Relaxed structures: amorphous SiO2/HfO2 with an oxide layer of 75% Na and 25% Be

Each slab has the added oxide between SiO2 below and HfO2 above. Learned potentials melted, quenched and relaxed it. DFT then relaxed only its middle, for up to 12 steps.

A slab (Be2Hf24Na6O101Si24), relaxed in r2SCAN:
157
Lattice="10.5 0 0 0 10.5 0 0 0 28" pbc="T T F"
O 6.88 1.986 5.331
O 9.453 3.037 5.32
O 0.9 5.006 5.424
O 8.8 5.603 5.545
O 7.811 8.13 5.566
O 8.746 0.333 5.704
O 3.539 5.602 5.722
O 6.226 5.941 5.824
Si 8.409 1.913 5.906
Si 9.922 4.499 5.94
O 1.839 7.519 5.934
O 4.389 0.881 5.983
O 4.967 3.49 6.029
Si 2.026 5.938 6.188
Si 7.684 6.596 6.167
O 2.057 10.131 6.235
Si 5.539 1.998 6.253
Si 4.941 5.082 6.34
O 10.185 8.838 6.253
Si 8.664 9.329 6.314
Si 1.22 8.806 6.677
Si 3.386 0.126 7.024
O 8.416 2.32 7.478
O 10.035 4.465 7.569
O 3.985 9.291 7.71
O 5.978 1.661 7.799
O 1.813 5.718 7.788
O 7.998 6.759 7.781
O 8.048 9.364 7.834
O 4.933 5.23 7.944
O 3.024 1.074 8.268
O 1.264 8.725 8.299
O 1.68 3.224 8.366
Si 0.859 4.606 8.483
O 5.887 7.891 8.493
Si 7.259 2.281 8.593
Si 7.469 8.053 8.633
Si 4.512 8.521 9.011
O 6.682 3.723 9.141
Si 2.726 2.343 9.19
Si 5.18 4.347 9.292
O 4.094 3.157 9.432
O 3.302 7.664 9.619
Si 1.762 8.234 9.725
O 7.844 1.556 9.893
O 0.366 4.771 10.005
O 7.707 8.15 10.228
O 5.272 9.459 10.21
O 0.69 7.245 10.382
O 2.048 1.924 10.574
O 4.978 5.247 10.641
O 1.819 9.478 10.748
Si 6.621 9.095 11.073
O 10.107 1.056 11.163
Si 0.816 5.804 11.191
Si 8.467 1.133 11.332
O 2.413 5.585 11.341
O 7.642 10.227 11.596
Si 1.003 1.661 11.771
Si 3.884 5.197 11.873
Na 9.616 8.152 12.108
Si 2.093 9.518 12.344
O 6.122 8.241 12.356
O 10.417 5.872 12.479
O 8.227 2.028 12.621
O 3.66 9.142 12.557
O 1.771 0.562 12.736
O 3.821 3.822 12.653
O 0.955 2.905 12.8
O 4.239 6.443 12.928
Na 9.286 4.035 13.114
Si 4.691 7.99 13.076
O 1.103 8.688 13.291
O 9.551 10.293 14.007
Hf 2.626 2.996 14.079
Be 0.472 9.802 14.27
O 3.835 1.464 14.479
Hf 8.273 1.233 14.585
Na 0.77 6.281 14.702
O 4.727 8.265 14.658
O 6.646 0.198 14.754
O 7.926 3.251 14.897
O 5.631 4.83 14.933
O 2.674 4.774 15.085
Hf 4.786 10.383 15.074
Hf 4.188 6.029 15.634
O 1.457 2.567 15.714
Si 6.934 4.253 15.686
O 1.115 10.026 15.661
Na 9.145 8.985 16.004
O 7.871 5.563 16.096
O 0.08 4.849 16.414
O 9.082 0.984 16.462
O 0.384 7.581 16.632
O 3.111 7.434 16.71
Hf 0.554 1.267 16.82
Be 9.175 5.099 16.808
O 5.598 6.875 16.87
O 4.72 10.474 16.959
O 6.453 3.513 17.054
Hf 1.819 8.861 17.264
Hf 1.666 4.108 17.396
O 3.738 5.059 17.514
O 1.941 0.329 17.927
Hf 7.217 6.674 18.014
O 8.566 8.077 17.952
O 3.331 2.524 18.121
O 0.532 2.651 18.238
O 8.822 5.413 18.327
Na 7.359 10.228 18.331
Hf 5.005 3.559 18.436
Hf 10.272 6.936 18.42
Hf 4.352 7.251 18.509
Hf 3.863 0.524 18.648
O 3.404 8.958 18.75
Na 8.751 3.16 18.755
O 1.121 5.407 18.886
O 6.042 8.307 18.934
O 5.706 1.681 18.998
O 5.894 5.394 19.043
O 0.781 8.581 18.979
O 4.683 0.005 20.612
O 9.932 0.003 20.608
O 4.682 3.503 20.612
O 9.931 3.498 20.604
O 4.682 7.003 20.611
O 9.93 7.001 20.604
O 1.963 0.001 20.803
O 7.213 0.007 20.806
O 1.962 3.504 20.799
O 7.211 3.505 20.805
O 1.962 7.002 20.804
O 7.211 7.006 20.811
Hf 0.848 1.752 21.085
Hf 6.097 1.756 21.095
Hf 0.849 5.251 21.086
Hf 6.099 5.255 21.096
Hf 0.849 8.752 21.087
Hf 6.1 8.756 21.094
Hf 3.435 0.002 22.195
Hf 8.687 0.005 22.194
Hf 3.433 3.502 22.195
Hf 8.687 3.502 22.193
Hf 3.436 7.001 22.196
Hf 8.689 7.003 22.195
O 2.29 1.755 22.611
O 4.733 1.752 22.572
O 7.542 1.756 22.619
O 9.985 1.753 22.564
O 2.29 5.252 22.616
O 4.734 5.254 22.57
O 7.544 5.253 22.622
O 9.985 5.25 22.561
O 9.985 8.748 22.563
O 2.291 8.753 22.617
O 4.733 8.752 22.567
O 7.543 8.759 22.621

A slab (Be2Hf24Na6O101Si24), relaxed in r2SCAN:
157
Lattice="10.5 0 0 0 10.5 0 0 0 28" pbc="T T F"
O 8.882 0.385 5.018
O 0.942 1.291 5.111
O 3.593 0.827 5.245
O 0.524 9.231 5.241
O 6.196 0.616 5.33
O 0.556 6.672 5.472
Si 10.387 0.167 5.598
O 7.774 2.646 5.811
O 2.601 3.229 5.753
Si 7.65 1.052 5.864
Si 2.325 1.642 5.854
O 9.667 4.363 5.969
O 2.803 8.039 5.977
Si 1.197 8.036 6.093
Si 4.857 0.524 6.229
O 7.023 5.058 6.234
O 5.389 7.23 6.16
Si 0.125 5.529 6.539
Si 8.195 3.984 6.59
O 4.294 5.002 6.565
Si 5.708 5.776 6.822
Si 4.173 8.086 6.838
O 4.696 9.592 6.93
Si 2.924 4.26 6.968
O 10.269 0.291 7.208
O 1.544 5.079 7.199
O 7.701 0.554 7.416
O 2.305 1.253 7.457
O 4.858 1.587 7.487
O 9.619 6.216 7.633
O 0.794 8.129 7.691
O 8.791 8.791 8.113
Si 8.999 10.402 8.118
O 8.339 3.732 8.187
O 3.883 7.493 8.331
Si 3.509 1.893 8.364
O 3.242 3.494 8.374
O 5.988 5.991 8.409
Si 9.894 7.629 8.369
Si 5.146 7.047 9.327
Na 2.09 6.291 9.428
O 9.186 0.443 9.605
Si 8.567 3.866 9.794
O 6.088 8.277 9.767
O 3.618 1.37 9.875
O 10.008 7.31 9.913
O 10.119 3.598 10.236
O 8.312 5.398 10.247
O 7.56 2.924 10.58
O 4.452 6.372 10.619
O 1.834 7.845 10.969
Si 9.087 6.556 11.051
Si 9.005 0.09 11.199
O 1.52 2.208 11.217
Si 6.773 8.528 11.25
Na 5.485 3.402 11.347
O 1.721 4.875 11.253
O 7.458 9.977 11.279
Si 2.877 1.365 11.354
Si 0.719 3.602 11.435
O 10.347 9.702 11.488
O 7.927 7.502 11.563
O 2.451 10.333 11.718
Si 1.325 9.133 11.811
Be 8.027 2.541 12.012
O 9.015 1.376 12.131
Si 4.89 6.562 12.232
O 10.066 6.235 12.257
O 5.544 8.108 12.266
O 3.887 1.935 12.456
O 5.839 5.343 12.537
Hf 1.509 6.475 12.537
O 0.074 3.584 12.953
O 7.3 3.086 13.199
O 3.584 6.609 13.195
O 1.44 8.474 13.293
Na 3.859 9.212 13.316
Na 10.389 0.984 13.91
O 8.701 9.571 13.851
Na 7.245 0.91 14.154
O 1.671 5.224 14.191
Hf 6.366 4.378 14.322
Si 0.789 3.846 14.438
O 4.247 4.228 14.357
Hf 3.841 2.225 14.567
O 1.784 2.555 14.564
Be 3.281 5.465 14.626
O 7.379 6.079 14.648
O 4.643 0.272 14.713
O 5.838 2.498 15.286
Si 9.12 9.35 15.337
Na 1.955 8.004 15.435
O 10.28 4.057 15.696
O 0.027 8.731 15.883
O 9.072 0.413 15.996
O 3.21 6.161 16.016
O 5.674 8.078 16.126
O 8.27 8.312 16.333
Hf 7.062 6.673 16.411
Hf 4.906 9.858 16.431
O 3.565 2.508 16.611
O 6.409 4.684 16.561
O 2.968 9.699 16.559
Hf 5.519 2.978 17.207
O 5.509 0.877 17.66
Hf 9.947 4.236 17.746
O 0.518 2.354 17.832
O 8.836 6.144 17.797
Hf 9.842 8.169 17.797
Hf 9.534 0.935 17.872
Hf 2.91 6.185 17.905
O 1.336 7.55 18.042
Hf 2.452 2.811 18.25
O 8.432 2.754 18.181
O 4.148 4.372 18.166
O 1.4 4.707 18.166
O 0.435 9.992 18.196
O 3.963 7.952 18.276
Hf 2.342 9.453 18.389
O 8.443 9.706 18.414
O 2.967 0.918 18.754
O 6.1 6.211 19.328
O 5.95 2.752 19.359
O 5.938 9.655 19.563
Hf 4.918 0.862 19.863
O 9.45 4.464 19.882
O 9.437 7.835 19.912
O 9.392 1.037 19.983
O 3.507 2.899 20.072
Hf 5.023 4.506 20.098
O 3.591 6.138 20.062
Hf 5.023 7.913 20.068
O 3.543 9.551 20.118
Hf 7.929 2.693 20.321
Hf 7.928 6.197 20.32
Hf 7.929 9.694 20.324
O 7.039 0.944 20.946
O 7.04 4.445 20.939
O 7.038 7.944 20.947
O 1.014 2.684 20.977
O 1.013 6.19 20.98
O 1.013 9.688 20.988
Hf 10.45 0.942 21.693
Hf 10.452 4.443 21.68
Hf 10.451 7.943 21.689
O 4.091 0.94 21.866
Hf 2.764 2.689 21.913
O 4.093 4.444 21.865
Hf 2.765 6.191 21.915
O 4.095 7.943 21.877
Hf 2.766 9.688 21.919
O 9.236 2.692 22.04
O 9.235 6.187 22.036
O 9.234 9.688 22.046
O 1.725 0.943 22.762
O 1.726 4.438 22.753
O 1.724 7.937 22.76

A slab (Be2Hf24Na6O101Si24), relaxed in r2SCAN:
157
Lattice="10.5 0 0 0 10.5 0 0 0 28" pbc="T T F"
O 8.595 2.858 5.271
O 0.786 3.398 5.447
O 10.207 0.818 5.535
O 5.875 2.416 5.592
O 2.65 5.409 5.61
O 3.262 2.797 5.746
O 3.583 8.041 5.819
O 1.741 9.798 5.811
Si 10.053 2.413 5.873
O 4.184 0.282 6.031
Si 7.246 3.088 6.172
Si 2.167 3.931 6.151
O 9.866 8.601 6.229
Si 4.482 1.883 6.277
Si 0.245 10.005 6.345
O 5.073 6.066 6.383
Si 3.532 6.531 6.423
O 7.477 7.368 6.421
Si 3.209 9.513 6.407
O 7.181 4.684 6.455
Si 6.567 6.095 6.958
Si 8.673 8.107 7.253
O 10.048 2.59 7.483
O 7.49 2.323 7.581
O 2.063 4.099 7.785
O 4.572 2.184 7.866
O 2.935 6.519 7.944
O 0.291 10.341 7.936
O 3.147 9.309 8.009
O 8.343 9.506 8.048
Si 8.811 2.454 8.503
O 8.938 7.068 8.523
O 6.499 6.269 8.579
Na 2.733 2.174 8.908
Si 2.335 5.307 8.856
Si 9.527 10.202 8.945
O 9.11 1.17 9.458
O 8.436 3.627 9.541
O 4.794 10.396 9.481
O 0.873 5.526 9.568
Si 7.715 6.753 9.581
Si 3.268 9.542 9.611
O 1.776 8.557 9.859
O 3.365 4.673 10.031
O 6.496 1.968 10.13
O 9.778 9.344 10.283
O 2.499 0.372 10.38
Si 7.123 3.376 10.469
O 6.022 4.561 10.464
Si 5.618 0.687 10.573
O 8.643 5.832 10.564
O 7.057 7.819 10.595
Si 10.27 5.735 10.745
O 3.982 8.576 10.749
Si 0.593 8.587 10.886
Si 4.565 4.801 11.172
O 6.716 10.283 11.399
O 0.178 7.121 11.474
O 4.571 1.335 11.677
Si 2.98 1.044 11.776
O 10.37 4.518 11.82
O 4.285 6.25 11.8
Si 6.939 8.754 11.936
O 7.771 3.343 12.004
O 2.091 2.312 12.135
Si 4.157 7.806 12.102
O 0.809 9.428 12.266
Na 9.184 0.183 12.375
O 4.815 4.012 12.612
Si 9.292 3.672 12.705
O 5.548 8.322 12.764
O 8.095 8.728 13.007
O 2.936 0.05 13.118
O 10.02 2.299 13.062
O 2.922 7.975 13.174
Be 1.067 2.375 13.28
Si 1.954 9.278 13.401
Hf 6.594 4.189 13.751
O 8.649 4.582 13.871
Na 2.968 4.508 14.039
Na 9.098 7.068 14.071
Na 3.746 1.48 14.633
O 1.652 2.652 14.666
O 6.431 5.801 14.834
O 1.192 9.308 14.78
O 6.418 2.654 14.874
Na 5.816 8.967 14.896
O 4.879 0.804 16.446
O 2.612 4.611 16.375
O 2.282 0.635 16.507
O 10.285 0.85 16.522
O 10.186 7.511 16.483
O 4.832 7.605 16.466
Hf 1.192 2.444 16.55
O 0.017 4.255 16.626
O 2.208 7.71 16.656
Hf 6.225 2.223 16.836
O 5.408 4.211 16.826
Hf 6.184 6.194 16.777
Hf 1.109 9.483 16.762
Hf 1.26 5.985 17.02
O 7.251 8.187 17.336
O 7.271 0.317 17.478
O 8.036 2.705 17.62
O 7.987 5.752 17.679
Be 6.491 9.497 17.741
O 2.623 2.571 18.046
Hf 9.018 7.581 18.044
Hf 3.67 0.717 18.051
Hf 9.09 0.886 18.082
Hf 9.225 4.217 18.123
Hf 3.797 4.282 18.065
Hf 3.699 7.772 18.1
O 2.521 9.496 18.352
O 10.057 9.463 18.406
O 2.582 5.977 18.514
O 5.102 2.394 18.591
O 10.383 2.477 18.612
O 10.38 5.991 18.626
O 5.112 6.059 18.587
O 5.152 9.479 18.553
O 3.919 0.732 20.239
O 9.17 0.737 20.233
O 3.916 4.235 20.237
O 9.164 4.237 20.234
O 3.918 7.735 20.24
O 9.167 7.729 20.237
O 1.195 0.73 20.435
O 6.447 0.732 20.426
O 1.193 4.232 20.439
O 6.443 4.231 20.427
O 1.195 7.725 20.438
O 6.445 7.732 20.428
Hf 0.081 2.481 20.721
Hf 5.329 2.481 20.718
Hf 0.079 5.978 20.727
Hf 5.329 5.981 20.717
Hf 0.082 9.479 20.72
Hf 5.328 9.482 20.721
Hf 2.666 0.729 21.824
Hf 7.916 0.732 21.816
Hf 2.667 4.229 21.825
Hf 7.913 4.231 21.818
Hf 2.666 7.728 21.827
Hf 7.914 7.73 21.819
O 3.959 2.48 22.19
O 6.766 2.481 22.244
O 9.207 2.483 22.189
O 3.962 5.981 22.193
O 6.767 5.982 22.242
O 9.208 5.98 22.198
O 1.518 9.477 22.25
O 3.96 9.483 22.196
O 6.768 9.482 22.245
O 9.208 9.484 22.187
O 1.518 2.48 22.251
O 1.52 5.979 22.257

A slab (Be2Hf24Na6O101Si24), relaxed in r2SCAN:
157
Lattice="10.5 0 0 0 10.5 0 0 0 28" pbc="T T F"
O 2.804 2.815 5.273
O 8.186 3.61 5.255
O 5.684 2.677 5.421
O 4.209 0.537 5.484
O 9.304 6.249 5.511
O 7.726 0.898 5.638
O 0.268 4.088 5.594
O 0.856 7.983 5.696
Si 4.201 2.12 5.846
Si 7.235 2.443 5.929
Si 9.264 4.665 5.928
O 8.827 8.846 5.937
O 6.186 9.282 5.917
O 3.549 8.567 6.004
Si 1.425 3.113 6.165
Si 9.853 7.605 6.247
Si 4.667 9.713 6.305
Si 7.643 9.903 6.33
O 0.707 1.694 6.559
Si 2.077 8.446 6.679
O 1.689 9.894 7.284
O 4.124 2.274 7.452
O 8.797 4.752 7.482
O 7.365 2.613 7.551
O 1.978 3.761 7.55
Si 0.971 0.713 7.842
O 2.145 7.383 7.912
O 10.065 7.369 7.874
O 4.688 10.034 7.893
O 7.71 10.076 7.941
Si 2.926 2.761 8.419
Si 7.881 3.848 8.469
O 10.11 0.345 8.604
O 1.993 1.491 8.849
Si 0.854 7.152 8.877
Na 7.942 7.022 9.055
O 6.81 4.787 9.24
O 6.254 8.232 9.172
Si 8.658 10.353 9.188
Si 5.158 9.305 9.277
O 8.916 3.254 9.556
O 3.418 3.472 9.748
O 0.776 5.802 9.78
O 3.846 8.464 9.896
O 8.837 8.912 9.89
O 0.809 8.356 10.014
O 8 0.872 10.175
Na 2.446 10.111 10.344
O 5.005 6.114 10.532
O 5.206 10.469 10.489
Si 6.134 5.019 10.725
Si 9.486 2.848 11.028
Si 9.947 8.495 10.983
Si 4.481 7.542 11.084
O 0.02 1.672 11.234
Si 3.838 3.41 11.306
O 5.48 3.604 11.291
Si 0.151 5.733 11.336
O 9.553 6.949 11.345
Be 7.621 1.042 11.597
O 10.042 4.273 11.57
O 3.514 1.992 11.929
O 7.134 5.35 11.932
Be 0.368 0.392 12.003
O 8.177 2.477 12.048
O 5.553 8.374 11.999
O 3.175 4.577 12.146
O 3.248 7.261 12.06
O 10.02 9.604 12.11
Si 5.496 10.004 12.062
O 1.79 0.139 12.441
O 6.85 0.177 12.588
O 1.132 6.04 12.556
Si 2.727 5.975 12.89
Si 3.023 0.933 13.062
O 4.285 10.387 13.104
Hf 7.211 3.789 13.225
O 8.644 4.445 14.258
O 2.642 1.639 14.45
O 3.265 6.025 14.357
Na 8.052 9.842 14.513
O 6.11 2.893 14.552
Na 3.044 8.308 14.804
O 10.285 2.453 14.91
Na 2.672 3.988 15.076
Si 9.839 3.96 15.232
O 0.575 5.002 15.272
O 6.692 8.492 15.619
O 1.374 9.681 15.562
Hf 1.082 1.13 15.738
Na 5.419 6.338 15.812
Hf 5.646 2.285 16.427
O 4.298 3.783 16.589
O 4.5 0.593 16.739
O 4.312 8.058 16.748
O 9.913 0.268 16.788
O 7.115 0.73 16.785
O 9.289 4.217 16.763
O 9.619 7.492 16.89
Hf 5.861 9.45 16.983
Hf 0.369 5.718 17.167
Hf 0.48 8.994 17.239
O 1.683 7.229 17.293
O 1.941 1.643 17.38
O 6.703 3.138 17.822
O 1.683 4.488 17.904
O 7.188 5.93 18.177
Hf 8.544 0.515 18.262
Hf 3.279 0.577 18.409
Hf 3.499 4.113 18.368
Hf 8.298 7.487 18.446
Hf 3.32 7.752 18.375
O 7.239 9.201 18.431
Hf 8.191 4.149 18.468
O 2.009 9.454 18.462
O 4.268 2.298 18.944
O 9.252 2.309 18.882
O 9.712 5.807 18.916
O 4.195 5.916 18.859
O 9.722 9.323 18.903
O 4.524 9.408 18.916
O 3.191 0.598 20.557
O 8.442 0.591 20.557
O 3.187 4.087 20.554
O 8.438 4.095 20.557
O 3.193 7.593 20.553
O 8.441 7.591 20.558
O 5.721 0.592 20.748
O 0.469 7.59 20.747
O 0.468 0.591 20.755
O 0.466 4.092 20.753
O 5.716 4.09 20.751
O 5.719 7.593 20.754
Hf 4.601 2.34 21.041
Hf 9.854 2.341 21.041
Hf 4.605 5.841 21.037
Hf 9.852 5.841 21.041
Hf 4.606 9.343 21.039
Hf 9.854 9.34 21.041
Hf 1.94 0.591 22.142
Hf 7.189 0.591 22.141
Hf 1.939 4.09 22.14
Hf 7.187 4.09 22.141
Hf 1.94 7.59 22.136
Hf 7.191 7.59 22.144
O 3.233 2.343 22.516
O 8.481 2.344 22.512
O 3.235 5.84 22.507
O 8.484 5.843 22.516
O 3.234 9.343 22.508
O 8.484 9.341 22.514
O 0.791 2.342 22.568
O 6.04 2.34 22.567
O 0.793 5.844 22.566
O 6.042 5.841 22.566
O 0.793 9.338 22.567
O 6.043 9.345 22.569

A slab (Be2Hf24Na6O101Si24), relaxed in r2SCAN:
157
Lattice="10.5 0 0 0 10.5 0 0 0 28" pbc="T T F"
O 7.322 1.73 5.267
O 6.641 9.567 5.346
O 9.236 10.458 5.375
O 7.495 7.1 5.533
O 0.609 8.67 5.492
O 7.77 4.581 5.585
O 1.306 0.767 5.735
Si 7.697 0.242 5.819
O 10.034 6.24 5.798
O 4.83 7.526 5.934
O 2.22 6.694 5.992
Si 0.179 10.134 6.03
Si 6.352 8.117 6.079
O 3.028 2.708 6.205
Si 7.357 3.101 6.173
Si 8.454 5.959 6.175
O 4.219 4.967 6.295
Si 0.727 7.261 6.292
Si 3.73 6.478 6.559
O 5.844 3.1 6.79
Si 1.938 1.7 6.907
Si 4.263 3.494 6.961
O 8.655 2.882 7.102
O 7.672 0.173 7.453
O 0.671 2.4 7.708
O 6.643 8.289 7.661
O 0.143 10.117 7.66
O 8.443 6.073 7.808
O 0.541 7.594 7.893
O 2.887 0.908 7.994
O 3.634 6.554 8.156
Si 9.725 2.888 8.289
Si 7.491 9.409 8.462
O 3.903 3.24 8.554
Si 0.024 8.908 8.741
O 10.012 4.357 8.924
O 8.91 8.812 9.016
Si 8.963 5.547 9.232
Si 3.393 1.794 9.268
O 9.166 2.083 9.64
O 4.825 1.195 9.733
Si 3.558 6.689 9.786
O 6.763 9.881 9.798
O 7.572 5.218 9.993
O 1.981 6.917 9.953
O 0.937 9.261 9.96
Na 5.475 3.697 10.169
O 9.897 6.444 10.215
O 2.367 1.924 10.456
O 3.808 5.25 10.508
Si 5.956 0.499 10.623
O 4.373 7.844 10.644
Si 0.84 6.397 10.942
O 6.955 1.726 11.009
Si 8.504 2.268 11.144
Si 1.23 9.079 11.541
O 8.68 3.793 11.72
Si 7.505 5.014 11.665
O 1.405 5.056 11.653
O 2.746 9.506 11.772
O 5.298 10.138 11.819
Be 2.251 2.313 11.941
Si 3.081 4.88 11.968
O 0.743 7.597 12.024
Si 4.24 8.886 11.963
O 6.131 4.424 12.094
O 0.117 10.02 12.152
Na 8.536 8.635 12.284
O 9.085 1.407 12.369
O 3.267 3.371 12.421
O 7.961 6.397 12.355
O 1.129 1.907 12.98
O 3.619 5.964 13.008
Si 10.432 0.829 13.075
Na 0.006 4.17 13.371
O 4.381 8.398 13.493
Be 7.201 6.769 13.657
Na 5.297 4.329 14.098
O 7.086 8.212 14.169
O 1.659 8.563 14.255
O 10.167 0.203 14.523
Hf 2.958 7.132 14.533
O 1.697 5.399 14.566
O 7.079 5.674 14.728
Hf 5.795 8.979 15.503
Na 1.745 1.911 15.643
Hf 0.36 9.143 15.556
O 9.871 5.116 15.923
Si 0.961 5.464 15.987
O 4.261 7.388 16.036
O 9.376 7.959 16.09
O 4.139 10.21 16.1
Hf 8.039 6.471 16.192
O 6.705 0.026 16.298
O 1.38 7.012 16.41
O 10.164 2.042 16.616
O 1.389 10.299 16.821
O 1.487 4.25 16.964
O 6.566 7.69 16.983
O 4.574 4.013 17.354
Hf 9.625 3.634 17.598
O 7.935 5.076 17.621
Hf 3.542 0.031 17.86
O 7.833 2.594 17.874
Hf 6.95 0.677 18.139
O 2.71 1.9 18.056
Hf 4.673 7.383 18.078
O 8.752 10.451 18.145
Hf 0.07 0.655 18.153
O 3.035 8.645 18.314
Hf 2.9 3.917 18.377
Hf 6.334 3.981 18.356
O 3.05 6.054 18.483
Hf 1.402 7.371 18.483
Na 8.452 8.18 18.732
O 5.382 9.559 18.678
O 0.159 5.83 18.827
O 5.55 2.108 18.877
O 5.643 5.837 18.927
O 0.314 9.098 18.878
O 0.073 2.493 18.977
O 1.615 0.524 20.509
O 6.864 0.524 20.498
O 1.614 4.022 20.506
O 6.862 4.027 20.499
O 1.616 7.528 20.504
O 6.864 7.524 20.497
O 4.337 0.528 20.691
O 9.589 0.525 20.699
O 4.333 4.025 20.69
O 9.588 4.026 20.698
O 4.338 7.525 20.698
O 9.586 7.528 20.693
Hf 0.205 2.276 20.99
Hf 5.453 2.277 20.978
Hf 0.201 5.778 20.984
Hf 5.45 5.774 20.98
Hf 0.205 9.275 20.989
Hf 5.453 9.277 20.978
Hf 2.871 0.524 22.09
Hf 8.117 0.524 22.085
Hf 2.867 4.024 22.088
Hf 8.114 4.025 22.085
Hf 2.867 7.525 22.089
Hf 8.114 7.525 22.083
O 1.572 2.276 22.466
O 4.016 2.275 22.507
O 6.821 2.278 22.452
O 9.262 2.275 22.511
O 1.569 5.779 22.457
O 4.011 5.771 22.509
O 6.817 5.776 22.455
O 9.259 5.778 22.508
O 1.575 9.274 22.464
O 4.017 9.278 22.508
O 6.821 9.276 22.453
O 9.263 9.273 22.512

A slab (Be2Hf24Na6O101Si24), relaxed in r2SCAN:
157
Lattice="10.5 0 0 0 10.5 0 0 0 28" pbc="T T F"
O 2.17 0.05 5.322
O 4.675 0.869 5.347
O 9.89 1.242 5.281
O 7.197 1.579 5.524
O 4.207 8.718 5.683
O 5.341 3.475 5.802
Si 0.76 0.581 5.974
Si 3.661 10.243 5.952
Si 5.706 1.906 6.067
O 4.379 6.017 6.061
O 2.787 3.875 6.163
Si 8.631 1.666 6.274
Si 4.265 4.461 6.516
Si 4.683 7.5 6.674
O 0.191 9.733 6.681
O 0.354 4.46 6.832
O 1.183 1.843 6.899
O 8.65 3.185 6.863
O 6.298 7.531 6.935
Si 1.56 3.396 7.111
O 8.454 5.859 7.238
O 8.646 0.603 7.517
Si 9.352 4.511 7.467
O 3.704 10.429 7.577
O 5.608 1.663 7.684
Si 7.62 7.162 7.822
O 8.622 8.437 7.819
Si 9.533 9.768 7.823
O 3.813 7.754 8.029
O 4.452 4.374 8.14
Si 4.726 0.668 8.607
O 2.054 3.38 8.656
O 9.582 4.357 9.063
Si 3.602 3.422 9.212
O 1.9 5.889 9.241
O 10.326 9.694 9.233
O 6.915 6.871 9.264
Si 2.948 7.184 9.343
O 3.839 1.782 9.414
O 5.594 10.261 9.567
Na 1.661 0.58 9.828
Si 0.306 5.417 9.826
O 10.156 6.936 9.771
O 1.952 8.379 9.86
O 4.264 6.928 10.302
Si 0.309 8.419 10.254
Si 5.882 7.059 10.517
O 3.891 3.993 10.665
O 6.263 8.465 11.236
Si 5.826 10.005 11.173
O 0.404 4.736 11.25
O 6.367 5.971 11.578
O 7.021 0.425 11.737
O 10.37 8.726 11.7
O 4.389 10.207 11.869
Na 9.013 6.963 12.019
O 1.801 0.348 12.142
O 9.617 1.083 12.282
Si 3.85 3.707 12.268
O 3.795 2.111 12.58
Si 3.327 0.553 12.767
Si 8.101 0.882 12.87
O 2.691 4.557 12.929
O 5.189 4.201 13.03
Si 0.559 0.989 13.065
Si 6.182 5.485 13.122
Hf 0.657 4.421 13.29
O 1.174 2.398 13.44
O 7.667 4.901 13.426
O 10.449 6.26 13.541
O 7.537 2.226 13.551
O 8.176 10.217 14.017
O 5.795 6.568 14.22
O 3.342 0.129 14.306
Si 8.022 3.579 14.354
O 9.609 3.628 14.386
Na 3.569 6.115 14.444
O 0.265 0.152 14.465
O 2.329 8.046 14.709
Na 3.144 2.651 14.872
Na 8.062 6.592 15.025
Si 9.426 9.838 14.989
O 9.598 8.274 15.141
Be 3.093 9.307 15.128
O 1.468 4.997 15.182
Hf 0.725 7.037 15.179
O 7.157 3.733 15.713
O 9.592 5.742 16.488
O 4.002 9.287 16.466
O 9.271 10.459 16.484
O 1.864 2.517 16.633
Na 5.709 0.821 16.718
O 4.617 2.942 16.678
O 4.307 6.094 16.735
O 9.85 2.67 16.888
Hf 0.626 4.311 16.898
Hf 5.45 7.87 16.922
Hf 0.618 0.97 17.119
Hf 5.783 4.553 17.069
O 6.927 6.444 17.122
O 1.333 6.663 17.171
O 6.937 9.121 17.229
O 1.26 9.497 17.16
Be 0.867 8.066 17.958
O 7.356 1.129 18.236
Hf 3.34 2.635 18.23
Hf 8.659 6.072 18.179
O 2.096 4.409 18.321
Hf 8.385 9.932 18.272
Hf 8.511 2.704 18.356
O 7.335 4.318 18.377
Hf 3.003 6.221 18.364
Hf 3.056 9.736 18.354
O 2.017 0.988 18.569
O 9.717 7.966 18.563
O 4.476 0.879 18.708
O 4.662 7.935 18.707
O 9.883 0.915 18.782
O 4.609 4.465 18.785
O 9.896 4.493 18.757
O 2.092 8.012 18.977
O 3.456 2.7 20.407
O 8.707 2.693 20.403
O 3.448 6.209 20.411
O 8.7 6.203 20.404
O 3.446 9.706 20.408
O 8.697 9.704 20.401
O 0.734 2.701 20.595
O 5.983 2.701 20.595
O 0.727 6.203 20.602
O 5.975 6.204 20.605
O 0.725 9.704 20.602
O 5.974 9.702 20.603
Hf 4.862 0.953 20.89
Hf 10.112 0.953 20.887
Hf 10.118 4.449 20.886
Hf 4.867 4.45 20.891
Hf 4.86 7.954 20.896
Hf 10.111 7.954 20.888
Hf 2.199 2.701 21.989
Hf 7.451 2.698 21.986
Hf 2.197 6.203 21.993
Hf 7.45 6.201 21.988
Hf 2.195 9.704 21.992
Hf 7.447 9.702 21.988
O 8.74 0.948 22.361
O 1.048 0.956 22.417
O 3.49 0.954 22.364
O 6.3 0.954 22.416
O 6.306 4.449 22.416
O 8.745 4.447 22.354
O 1.054 4.45 22.415
O 3.494 4.452 22.36
O 1.048 7.953 22.415
O 3.489 7.958 22.368
O 6.301 7.952 22.418
O 8.741 7.953 22.358
